Relaxed structures from a DFT study of NH3 adsorbed on Ru(0001) precovered with 1.9 acac per nm²

They can include metastable forms and reference structures, such as a clean host or a free molecule. Learned potentials proposed many of the starting structures, and made any amorphous part.

A slab (C15H24NO6Ru100), relaxed in rev-vdW-DF2 with the first 50 atoms held:
146
Lattice="13.5531 0 0 -6.7765 11.7373 0 0 0 25" pbc="T T F"
Ru 0 1.565 6
Ru 2.711 1.565 6
Ru 5.421 1.565 6
Ru 8.132 1.565 6
Ru 10.842 1.565 6
Ru -1.355 3.912 6
Ru 1.355 3.912 6
Ru 4.066 3.912 6
Ru 6.777 3.912 6
Ru 9.487 3.912 6
Ru -2.711 6.26 6
Ru 0 6.26 6
Ru 2.711 6.26 6
Ru 5.421 6.26 6
Ru 8.132 6.26 6
Ru -4.066 8.607 6
Ru -1.355 8.607 6
Ru 1.355 8.607 6
Ru 4.066 8.607 6
Ru 6.776 8.607 6
Ru -5.421 10.955 6
Ru -2.711 10.955 6
Ru 0 10.955 6
Ru 2.711 10.955 6
Ru 5.421 10.955 6
Ru 1.355 0.782 8.138
Ru 4.066 0.782 8.138
Ru 6.777 0.782 8.138
Ru 9.487 0.782 8.138
Ru 12.198 0.782 8.138
Ru 0 3.13 8.138
Ru 2.711 3.13 8.138
Ru 5.421 3.13 8.138
Ru 8.132 3.13 8.138
Ru 10.843 3.13 8.138
Ru -1.355 5.477 8.138
Ru 1.355 5.477 8.138
Ru 4.066 5.477 8.138
Ru 6.777 5.477 8.138
Ru 9.487 5.477 8.138
Ru -2.711 7.825 8.138
Ru 0 7.825 8.138
Ru 2.711 7.825 8.138
Ru 5.421 7.825 8.138
Ru 8.132 7.825 8.138
Ru -4.066 10.172 8.138
Ru -1.355 10.172 8.138
Ru 1.355 10.172 8.138
Ru 4.066 10.172 8.138
Ru 6.777 10.172 8.138
Ru 5.412 1.57 10.239
Ru -2.7 6.247 10.236
Ru -4.08 8.606 10.247
Ru 0 1.56 10.268
Ru 2.702 1.573 10.252
Ru 8.118 1.573 10.264
Ru 10.841 1.556 10.301
Ru -1.335 3.909 10.292
Ru 1.354 3.917 10.28
Ru 4.07 3.927 10.269
Ru 6.768 3.912 10.271
Ru 9.473 3.912 10.281
Ru 0.003 6.272 10.271
Ru 2.707 6.273 10.284
Ru 5.423 6.259 10.284
Ru 8.12 6.267 10.283
Ru -1.343 8.612 10.252
Ru 1.348 8.602 10.294
Ru 4.064 8.613 10.286
Ru 6.766 8.611 10.267
Ru -5.418 10.947 10.264
Ru -2.711 10.949 10.253
Ru 2.719 10.948 10.296
Ru 0.021 10.959 10.268
Ru 5.432 10.954 10.277
Ru 4.035 0.814 12.294
Ru 9.409 0.832 12.341
Ru 2.729 3.147 12.32
Ru 10.845 3.183 12.347
Ru -1.337 5.507 12.348
Ru 1.396 5.463 12.326
Ru 4.027 5.504 12.332
Ru 9.492 5.539 12.299
Ru -2.735 7.821 12.3
Ru 5.426 7.784 12.336
Ru 8.118 7.825 12.32
Ru 2.741 7.852 12.343
Ru -1.392 10.213 12.325
Ru 1.361 10.161 12.331
Ru 1.416 0.774 12.368
Ru 6.727 0.763 12.369
Ru 12.162 0.809 12.446
Ru 0.019 3.081 12.357
Ru 5.358 3.124 12.404
Ru 8.158 3.159 12.431
Ru 6.799 5.494 12.381
Ru 0.001 7.829 12.449
Ru -3.981 10.149 12.374
Ru 6.806 10.126 12.407
Ru 4.064 10.207 12.377
O 8.61 1.807 14.105
O -0.432 1.851 14.098
O 7.276 4.246 14.078
O -2.556 9.854 14.087
O 4.878 11.242 14.083
C -2.382 8.459 14.308
C 0.702 1.076 14.362
C 7.379 1.204 14.363
C 6.122 3.52 14.378
O -1.225 5.743 14.385
C 6.074 10.59 14.385
C 6.209 2.068 14.461
N 10.86 3.314 14.506
C -0.934 8.136 14.486
C -6.255 11.368 14.461
C -0.433 6.807 14.589
H 11.604 2.677 14.831
H -2.459 4.26 14.831
H 9.952 2.996 14.869
H 1.375 5.662 14.929
H 5.357 1.601 14.965
H 1.888 2.746 15.037
H 5 5.247 15.028
H 5.108 8.769 15.029
H -0.326 8.914 14.968
H -5.428 10.855 14.961
H 1.461 11.064 14.998
H -4.368 8.192 15.12
C 7.48 0.053 15.34
C 1.629 1.726 15.366
C 5.228 4.225 15.374
C 0.823 6.512 15.372
H 1.494 7.379 15.423
C -3.325 7.945 15.376
C 5.892 9.462 15.377
H -0.264 11.278 15.439
H 2.555 1.144 15.474
H 4.283 3.682 15.509
H -3.241 6.853 15.469
H 6.824 8.897 15.509
H 7.792 0.428 16.333
H 5.744 4.296 16.35
H 1.131 1.793 16.352
H 0.532 6.212 16.396
H -3.079 8.406 16.352
H 5.581 9.876 16.354

A slab (C15H24NO6Ru100), relaxed in rev-vdW-DF2 with the first 50 atoms held:
146
Lattice="13.5531 0 0 -6.7765 11.7373 0 0 0 25" pbc="T T F"
Ru 0 1.565 6
Ru 2.711 1.565 6
Ru 5.421 1.565 6
Ru 8.132 1.565 6
Ru 10.842 1.565 6
Ru -1.355 3.912 6
Ru 1.355 3.912 6
Ru 4.066 3.912 6
Ru 6.777 3.912 6
Ru 9.487 3.912 6
Ru -2.711 6.26 6
Ru 0 6.26 6
Ru 2.711 6.26 6
Ru 5.421 6.26 6
Ru 8.132 6.26 6
Ru -4.066 8.607 6
Ru -1.355 8.607 6
Ru 1.355 8.607 6
Ru 4.066 8.607 6
Ru 6.776 8.607 6
Ru -5.421 10.955 6
Ru -2.711 10.955 6
Ru 0 10.955 6
Ru 2.711 10.955 6
Ru 5.421 10.955 6
Ru 1.355 0.782 8.138
Ru 4.066 0.782 8.138
Ru 6.777 0.782 8.138
Ru 9.487 0.782 8.138
Ru 12.198 0.782 8.138
Ru 0 3.13 8.138
Ru 2.711 3.13 8.138
Ru 5.421 3.13 8.138
Ru 8.132 3.13 8.138
Ru 10.843 3.13 8.138
Ru -1.355 5.477 8.138
Ru 1.355 5.477 8.138
Ru 4.066 5.477 8.138
Ru 6.777 5.477 8.138
Ru 9.487 5.477 8.138
Ru -2.711 7.825 8.138
Ru 0 7.825 8.138
Ru 2.711 7.825 8.138
Ru 5.421 7.825 8.138
Ru 8.132 7.825 8.138
Ru -4.066 10.172 8.138
Ru -1.355 10.172 8.138
Ru 1.355 10.172 8.138
Ru 4.066 10.172 8.138
Ru 6.777 10.172 8.138
Ru 5.413 1.564 10.238
Ru 0 1.566 10.273
Ru 2.71 1.567 10.266
Ru 8.126 1.569 10.27
Ru 10.843 1.557 10.288
Ru -1.345 3.92 10.272
Ru 1.357 3.907 10.265
Ru 4.065 3.918 10.26
Ru 6.771 3.908 10.267
Ru 9.483 3.92 10.3
Ru -2.703 6.27 10.274
Ru 0.01 6.27 10.266
Ru 2.71 6.263 10.278
Ru 5.427 6.266 10.273
Ru 8.122 6.258 10.295
Ru -4.064 8.61 10.276
Ru -1.354 8.603 10.274
Ru 1.354 8.604 10.265
Ru 4.073 8.605 10.276
Ru 6.772 8.619 10.293
Ru -5.428 10.948 10.285
Ru -2.72 10.943 10.256
Ru 5.428 10.949 10.285
Ru -0.001 10.951 10.268
Ru 2.713 10.956 10.281
Ru 1.41 0.804 12.341
Ru 4.05 0.754 12.31
Ru 9.434 0.823 12.339
Ru 12.207 0.798 12.339
Ru 0.06 3.139 12.307
Ru 2.71 3.138 12.322
Ru 10.889 3.138 12.342
Ru -1.281 5.475 12.34
Ru 1.404 5.471 12.322
Ru 4.045 5.5 12.321
Ru 9.521 5.5 12.342
Ru 2.705 7.804 12.319
Ru 5.425 7.76 12.332
Ru 0.049 7.866 12.337
Ru 8.115 7.851 12.344
Ru 1.325 10.147 12.313
Ru -4.029 10.191 12.325
Ru -1.375 10.2 12.324
Ru 6.723 0.741 12.381
Ru 5.359 3.114 12.386
Ru 8.162 3.147 12.435
Ru 6.774 5.453 12.367
Ru -2.687 7.85 12.421
Ru 4.016 10.175 12.356
Ru 6.766 10.172 12.44
O 8.622 1.804 14.09
O 7.247 4.224 14.076
O 12.372 0.766 14.405
C 7.403 1.187 14.366
C 6.106 3.481 14.365
O -1.105 5.583 14.437
O 9.666 5.664 14.387
H 7.756 7.629 14.417
H 1.512 1.269 14.513
C 6.219 2.03 14.456
N 10.957 3.169 14.485
C -3.706 6.959 14.533
O 3.945 10.25 14.457
C -2.415 7.586 14.623
C 6.345 10.219 14.642
C 6.568 11.639 14.577
C -1.171 6.859 14.678
C 5.031 9.617 14.736
H 11.659 2.498 14.823
H 10.032 2.872 14.826
H 11.163 4.125 14.8
H 5.373 1.553 14.959
H 4.945 5.183 15.008
H 1.544 11.081 15.026
H 0.943 7.067 15.091
C 8.665 7.708 15.081
H -2.394 8.59 15.055
H 7.138 9.654 15.127
C 1.069 0.459 15.151
H 3.973 7.801 15.213
H -4.656 8.761 15.277
H -4.941 11.432 15.328
C 7.539 0.048 15.354
C 5.193 4.168 15.359
C -0.018 7.473 15.436
H 5.753 7.652 15.384
H -0.002 8.569 15.368
H 4.255 3.61 15.485
C 4.892 8.324 15.506
H -0.189 11.244 15.455
H 8.342 7.204 16.01
H 0.815 0.972 16.097
H 7.833 0.446 16.344
H 5.703 4.249 16.338
H -0.148 7.188 16.498
H 4.817 8.59 16.578

A slab (C15H24NO6Ru100), relaxed in rev-vdW-DF2 with the first 50 atoms held:
146
Lattice="13.5531 0 0 -6.7765 11.7373 0 0 0 25" pbc="T T F"
Ru 0 1.565 6
Ru 2.711 1.565 6
Ru 5.421 1.565 6
Ru 8.132 1.565 6
Ru 10.842 1.565 6
Ru -1.355 3.912 6
Ru 1.355 3.912 6
Ru 4.066 3.912 6
Ru 6.777 3.912 6
Ru 9.487 3.912 6
Ru -2.711 6.26 6
Ru 0 6.26 6
Ru 2.711 6.26 6
Ru 5.421 6.26 6
Ru 8.132 6.26 6
Ru -4.066 8.607 6
Ru -1.355 8.607 6
Ru 1.355 8.607 6
Ru 4.066 8.607 6
Ru 6.776 8.607 6
Ru -5.421 10.955 6
Ru -2.711 10.955 6
Ru 0 10.955 6
Ru 2.711 10.955 6
Ru 5.421 10.955 6
Ru 1.355 0.782 8.138
Ru 4.066 0.782 8.138
Ru 6.777 0.782 8.138
Ru 9.487 0.782 8.138
Ru 12.198 0.782 8.138
Ru 0 3.13 8.138
Ru 2.711 3.13 8.138
Ru 5.421 3.13 8.138
Ru 8.132 3.13 8.138
Ru 10.843 3.13 8.138
Ru -1.355 5.477 8.138
Ru 1.355 5.477 8.138
Ru 4.066 5.477 8.138
Ru 6.777 5.477 8.138
Ru 9.487 5.477 8.138
Ru -2.711 7.825 8.138
Ru 0 7.825 8.138
Ru 2.711 7.825 8.138
Ru 5.421 7.825 8.138
Ru 8.132 7.825 8.138
Ru -4.066 10.172 8.138
Ru -1.355 10.172 8.138
Ru 1.355 10.172 8.138
Ru 4.066 10.172 8.138
Ru 6.777 10.172 8.138
Ru 5.411 1.572 10.241
Ru -1.344 8.613 10.241
Ru -5.42 10.941 10.241
Ru 10.842 1.547 10.296
Ru -0.001 1.55 10.263
Ru 2.706 1.573 10.253
Ru 8.121 1.572 10.262
Ru -1.338 3.919 10.297
Ru 1.363 3.919 10.288
Ru 4.071 3.922 10.274
Ru 6.768 3.909 10.274
Ru 9.472 3.923 10.296
Ru -2.7 6.265 10.262
Ru 0.003 6.267 10.275
Ru 2.705 6.26 10.287
Ru 5.422 6.253 10.287
Ru 8.121 6.261 10.288
Ru -4.072 8.598 10.252
Ru 1.36 8.598 10.274
Ru 4.07 8.613 10.286
Ru 6.768 8.609 10.274
Ru 2.716 10.946 10.288
Ru -2.711 10.955 10.251
Ru 0.011 10.956 10.253
Ru 5.429 10.95 10.274
Ru 4.042 0.755 12.307
Ru 9.405 0.815 12.338
Ru 0.018 3.04 12.341
Ru 2.736 3.13 12.323
Ru 10.845 3.129 12.341
Ru 4.013 5.497 12.337
Ru 9.559 5.535 12.339
Ru 5.435 7.768 12.336
Ru 8.121 7.843 12.322
Ru 2.757 7.862 12.336
Ru 1.347 10.149 12.322
Ru -4.027 10.163 12.306
Ru -1.363 10.208 12.306
Ru 1.423 0.747 12.363
Ru 6.717 0.744 12.361
Ru 12.168 0.792 12.438
Ru 5.36 3.125 12.412
Ru 8.155 3.148 12.431
Ru -1.347 5.448 12.43
Ru 1.348 5.442 12.378
Ru 6.809 5.482 12.377
Ru -2.715 7.894 12.361
Ru 0.025 7.881 12.41
Ru 6.819 10.12 12.413
Ru 4.045 10.195 12.378
O -0.408 1.829 14.095
O 8.569 1.784 14.096
O 7.292 4.25 14.081
O 0.041 5.647 14.08
O -2.735 5.77 14.096
O 4.876 11.225 14.078
C 0.72 1.048 14.356
C 7.328 1.2 14.356
C 6.13 3.547 14.386
C 0.011 7.005 14.385
C -2.62 7.137 14.356
C 6.068 10.571 14.386
C 6.178 2.096 14.46
N 10.843 3.129 14.496
C -1.27 7.686 14.46
C -6.255 11.341 14.461
H 10.01 2.622 14.827
H 11.699 2.662 14.829
H 10.82 4.105 14.827
H 5.317 1.649 14.964
H 1.895 2.724 15.035
H 5.034 5.296 15.018
H 2.077 7.086 15.011
H 8.893 7.324 15.03
H -1.228 8.656 14.964
H 5.1 8.748 15.02
H -5.437 10.821 14.966
H 1.408 11.077 15.029
C 7.42 0.066 15.354
H 2.585 1.125 15.449
C 1.651 1.697 15.357
C 5.243 4.274 15.373
C 1.086 7.412 15.368
C -3.649 7.624 15.354
H -3.618 8.719 15.444
C 5.88 9.442 15.375
H -0.321 11.283 15.443
H 4.288 3.748 15.508
H 1.106 8.502 15.504
H 6.813 8.878 15.512
H 7.713 0.456 16.346
H 1.163 1.752 16.349
H 0.896 6.932 16.346
H -3.456 7.175 16.347
H 5.756 4.344 16.35
H 5.562 9.853 16.35
